Relaxed structures: P63/mmc Pr(0001) on P63/mmc Zr2InN(0001)

7 cells of Pr(0001) on 9 of Zr2InN(0001), with [1-540] along [11-20]; the film is strained by −0.1% and −0.1% in the plane and +0.1% along its normal. The learned potential PET-MAD placed the film on the substrate, for up to three pairs of terminations. DFT then relaxed up to 6 Å on each side of the interface, with the rest of the substrate held and the rest of the film rigid, and the same atoms of each slab alone.

The interface (In18N18Pr28Zr36), relaxed in r2SCAN+rVV10:
100
Lattice="9.8561 0 0 -4.9281 8.5357 0 0 0 38.4" pbc="T T F"
In -0.005 1.886 7.263
In 3.281 1.886 7.263
In 6.566 1.886 7.263
In -1.647 4.731 7.263
In 1.638 4.731 7.263
In 4.923 4.731 7.263
In -3.29 7.576 7.263
In -0.005 7.576 7.263
In 3.281 7.576 7.263
Zr 1.64 0.948 9.757
Zr 4.926 0.948 9.757
Zr 8.211 0.948 9.757
Zr -0.003 3.794 9.757
Zr 3.283 3.794 9.757
Zr 6.568 3.794 9.757
Zr -1.645 6.639 9.757
Zr 1.64 6.639 9.757
Zr 4.926 6.639 9.757
N 0 0 10.979
N 3.285 0 10.979
N 6.57 0 10.979
N -1.643 2.845 10.979
N 1.642 2.845 10.979
N 4.928 2.845 10.979
N -3.286 5.69 10.979
N 0 5.69 10.979
N 3.285 5.69 10.979
Zr 0 1.897 12.249
Zr 3.285 1.897 12.249
Zr 6.571 1.897 12.249
Zr -1.643 4.742 12.249
Zr 1.643 4.742 12.249
Zr 4.928 4.742 12.249
Zr -3.285 7.587 12.249
Zr 0 7.587 12.249
Zr 3.285 7.587 12.249
In 1.643 0.948 14.718
In 4.928 0.948 14.718
In 8.213 0.948 14.718
In 0 3.794 14.718
In 3.285 3.794 14.718
In 6.571 3.794 14.718
In -1.643 6.639 14.718
In 1.643 6.639 14.718
In 4.928 6.639 14.718
Zr -0.007 1.903 17.188
Zr 3.276 1.905 17.186
Zr 6.567 1.906 17.181
Zr 1.631 4.747 17.187
Zr 4.919 4.747 17.186
Zr -1.652 4.752 17.188
Zr -3.297 7.594 17.188
Zr -0.015 7.596 17.182
Zr 3.275 7.588 17.183
N 0.001 0.001 18.411
N 3.274 0.009 18.412
N 6.564 0.005 18.407
N -1.643 2.853 18.412
N 1.633 2.851 18.392
N 4.926 2.861 18.41
N -0.016 5.692 18.409
N 3.277 5.691 18.412
N 6.562 5.691 18.419
Zr 8.221 0.93 19.633
Zr 4.932 0.977 19.627
Zr 1.614 6.638 19.634
Zr 1.639 0.95 19.675
Zr -0.004 3.795 19.676
Zr 3.284 3.8 19.672
Zr 6.591 3.802 19.671
Zr 4.918 6.625 19.677
Zr -1.667 6.662 19.674
Pr 4.522 0.499 22.682
Pr 8.097 1.729 22.675
Pr 1.729 2.929 22.654
Pr 5.277 4.185 22.655
Pr -1.089 5.365 22.671
Pr 2.5 6.535 22.67
Pr -3.873 7.763 22.667
Pr 2.383 0.888 25.592
Pr 5.902 2.114 25.565
Pr -0.45 3.331 25.608
Pr 3.072 4.542 25.591
Pr -3.273 5.769 25.579
Pr 0.264 7.002 25.572
Pr 3.762 8.214 25.567
Pr 6.492 0.11 28.623
Pr 0.156 1.329 28.623
Pr 3.676 2.548 28.623
Pr 7.196 3.768 28.623
Pr 0.86 4.987 28.623
Pr 4.38 6.207 28.623
Pr -1.956 7.426 28.623
Pr 2.269 0.925 31.409
Pr 5.789 2.144 31.409
Pr -0.547 3.364 31.409
Pr 2.973 4.583 31.409
Pr 6.493 5.803 31.409
Pr 0.157 7.022 31.409
Pr 3.677 8.241 31.409

The strained slab of P63/mmc Pr(0001) alone (Pr28), relaxed in r2SCAN+rVV10:
28
Lattice="9.8561 0 0 -4.9281 8.5357 0 0 0 21.6" pbc="T T F"
Pr 7.146 0.838 6.311
Pr 0.81 2.046 6.301
Pr 4.334 3.276 6.306
Pr -2.003 4.499 6.314
Pr 1.508 5.724 6.304
Pr 5.03 6.934 6.3
Pr -1.307 8.152 6.306
Pr 9.319 0.387 9.139
Pr 2.979 1.609 9.133
Pr 6.497 2.83 9.141
Pr 0.164 4.045 9.139
Pr 3.682 5.266 9.132
Pr -2.654 6.486 9.148
Pr 0.866 7.703 9.146
Pr 7.247 0.819 12.305
Pr 0.911 2.039 12.305
Pr 4.431 3.258 12.305
Pr -1.905 4.478 12.305
Pr 1.615 5.697 12.305
Pr 5.135 6.916 12.305
Pr -1.201 8.136 12.305
Pr 9.36 0.415 15.091
Pr 3.023 1.635 15.091
Pr 6.544 2.854 15.091
Pr 0.207 4.074 15.091
Pr 3.728 5.293 15.091
Pr -2.609 6.512 15.091
Pr 0.912 7.732 15.091

The interface (In18N18Pr28Zr36), relaxed in r2SCAN+rVV10:
100
Lattice="9.8561 0 0 -4.9281 8.5357 0 0 0 38.4" pbc="T T F"
Zr 0.009 1.895 7.268
Zr 3.295 1.895 7.268
Zr 6.58 1.895 7.268
Zr -1.633 4.74 7.268
Zr 1.652 4.74 7.268
Zr 4.937 4.74 7.268
Zr -3.276 7.585 7.268
Zr 0.009 7.585 7.268
Zr 3.295 7.585 7.268
N 0.006 -0.001 8.565
N 3.291 -0.001 8.565
N 6.577 -0.001 8.565
N -1.637 2.844 8.565
N 1.649 2.844 8.565
N 4.934 2.844 8.565
N -3.28 5.69 8.565
N 0.006 5.69 8.565
N 3.291 5.69 8.565
Zr 1.647 0.948 9.756
Zr 4.933 0.948 9.756
Zr 8.218 0.948 9.756
Zr 0.004 3.793 9.756
Zr 3.29 3.793 9.756
Zr 6.575 3.793 9.756
Zr -1.638 6.638 9.756
Zr 1.647 6.638 9.756
Zr 4.933 6.638 9.756
In 0 1.897 12.222
In 3.285 1.897 12.222
In 6.571 1.897 12.222
In -1.643 4.742 12.222
In 1.643 4.742 12.222
In 4.928 4.742 12.222
In -3.285 7.587 12.222
In 0 7.587 12.222
In 3.285 7.587 12.222
Zr 1.643 0.948 14.69
Zr 4.928 0.948 14.69
Zr 8.213 0.948 14.69
Zr 0 3.794 14.69
Zr 3.285 3.794 14.69
Zr 6.571 3.794 14.69
Zr -1.643 6.639 14.69
Zr 1.643 6.639 14.69
Zr 4.928 6.639 14.69
N 6.572 0.005 15.944
N 1.666 2.814 15.949
N -1.627 2.872 15.946
N 0.006 5.685 15.944
N 4.895 8.532 15.948
N 4.955 2.846 15.956
N -3.29 5.703 15.962
N 3.282 5.675 15.957
N -1.646 8.53 15.95
Zr 0.007 1.891 17.17
Zr 3.336 1.871 17.208
Zr 6.629 1.912 17.197
Zr 1.648 4.69 17.182
Zr 4.934 4.736 17.2
Zr -1.634 4.783 17.214
Zr -3.329 7.614 17.188
Zr 0.009 7.584 17.174
Zr 3.245 7.561 17.221
In 8.481 0.718 19.707
In 5.449 0.818 19.689
In 1.753 1.232 19.716
In -0.287 3.664 19.699
In 3.432 3.745 19.732
In 6.551 3.898 19.736
In 1.301 6.238 19.69
In 4.828 6.534 19.734
In -1.837 7.07 19.683
Pr 7.723 2.302 22.447
Pr 1.476 3.556 22.44
Pr 4.04 1.061 22.474
Pr -1.231 5.77 22.466
Pr 2.264 7.347 22.463
Pr -4.12 8.28 22.457
Pr 4.95 4.723 22.593
Pr 8.466 0.257 25.443
Pr 5.606 2.664 25.443
Pr -0.732 3.914 25.445
Pr 2.779 5.185 25.429
Pr -0.026 7.601 25.393
Pr 2.067 1.528 25.472
Pr -3.489 6.356 25.462
Pr 6.198 0.666 28.487
Pr -0.138 1.886 28.487
Pr 3.382 3.105 28.487
Pr 6.902 4.324 28.487
Pr 0.566 5.544 28.487
Pr 4.086 6.763 28.487
Pr -2.25 7.983 28.487
Pr 8.311 0.262 31.273
Pr 1.975 1.482 31.273
Pr 5.495 2.701 31.273
Pr -0.841 3.921 31.273
Pr 2.679 5.14 31.273
Pr -3.657 6.359 31.273
Pr -0.137 7.579 31.273
